Relaxed point defects in Cu3AsS4 (I-42m)

Each is one defect in a periodic cell, named by the atoms that it adds and removes. Nearby atoms may have rearranged, and its site needn't be the most stable one. Unless it was free, the lattice is the bulk crystal's, which may come from another functional.

As in place of one S atom (As7Cu18S23, charge -1), relaxed in r2SCAN:
48
Lattice="2.6293 -7.8879 -5.2413 2.6293 7.8879 -5.2413 7.8879 -2.6293 5.2413" pbc="T T T"
Cu 5.258 0.015 -10.424
Cu 5.17 2.688 -7.886
Cu 5.269 -2.608 -7.83
As 6.645 1.384 -6.677
S 6.56 -3.988 -6.57
S 9.24 -1.375 -6.594
S 3.897 3.978 -6.563
S 3.942 -1.306 -6.538
Cu 7.843 -2.607 -5.265
As 5.291 0.04 -5.288
As 10.478 -0.009 -5.262
As 5.24 -5.258 -5.245
Cu 7.921 2.656 -5.172
As 5.219 5.246 -5.236
S 6.594 -6.538 -3.97
S 9.228 -3.963 -3.944
S 3.948 -3.946 -3.938
S 6.513 -1.319 -3.92
S 11.796 -1.253 -3.914
S 3.949 1.246 -3.909
S 9.227 1.297 -3.884
S 6.534 3.967 -3.904
S 3.992 6.578 -3.885
Cu 5.365 -7.932 -2.652
Cu 7.894 -5.246 -2.63
Cu 5.257 -2.669 -2.602
Cu 10.537 -2.65 -2.641
Cu 2.605 -0.043 -2.602
Cu 7.874 -0.025 -2.644
Cu 5.257 2.595 -2.638
Cu 10.488 2.675 -2.588
S 9.178 -6.61 -1.329
S 6.595 -3.944 -1.295
S 3.917 -1.37 -1.308
S 9.214 -1.333 -1.333
S 1.32 1.307 -1.309
S 6.6 1.315 -1.346
S 9.19 3.951 -1.272
Cu 10.488 -5.258 -0.025
As 7.906 -2.616 -0.027
Cu 5.275 -0.027 -0.05
Cu 10.506 -0.007 0.004
As 7.884 2.618 0.001
S 9.161 -3.923 1.311
S 6.618 -1.329 1.303
S 9.204 1.351 1.331
Cu 5.296 -2.657 2.576
Cu 7.926 -0.003 2.613

As in place of one Cu atom (As7Cu17S24, charge +2), loosely relaxed in r2SCAN:
48
Lattice="2.6293 -7.8879 -5.2413 2.6293 7.8879 -5.2413 7.8879 -2.6293 5.2413" pbc="T T T"
Cu 5.335 -2.695 -7.831
S 6.671 -4.061 -6.65
S 3.748 3.889 -6.659
S 4.017 -1.309 -6.632
S 9.203 -1.346 -6.598
S 6.838 1.071 -6.244
As 5.255 -5.224 -5.334
Cu 7.872 -2.683 -5.29
As 5.31 -0.109 -5.179
Cu 7.924 2.669 -5.076
S 11.672 -1.313 -4.101
S 6.505 -6.507 -3.952
S 9.238 -3.977 -3.949
S 6.507 -1.482 -3.862
S 4.007 1.256 -3.93
S 3.966 6.542 -3.919
S 3.619 -3.569 -3.76
S 9.201 1.231 -3.841
S 6.65 4.06 -3.839
Cu 5.282 -7.899 -2.656
As 2.609 -5.224 -2.686
Cu 7.845 -5.232 -2.674
Cu 2.641 -0.05 -2.675
Cu 5.397 2.571 -2.72
Cu 10.542 -2.665 -2.638
Cu 7.82 -0.122 -2.632
Cu 5.191 -2.644 -2.426
S 9.181 -6.564 -1.38
S 1.378 1.284 -1.368
S 6.555 -3.991 -1.28
S 9.172 -1.396 -1.331
S 6.613 1.297 -1.337
S 9.237 3.908 -1.294
S 3.94 -1.197 -1.209
Cu 10.411 -5.107 -0.152
As 7.771 -7.804 -0.117
As 2.716 -2.574 0.044
As 7.801 -2.577 -0.014
Cu 10.49 -0.09 -0.008
Cu 0.043 0.031 -0.018
As 7.916 2.603 0
Cu 5.298 0.108 0.068
S 9.097 -3.852 1.255
S 6.577 -1.243 1.344
S 9.227 1.316 1.32
Cu 7.859 -5.217 2.553
Cu 5.395 -2.587 2.698
Cu 7.953 0.013 2.659
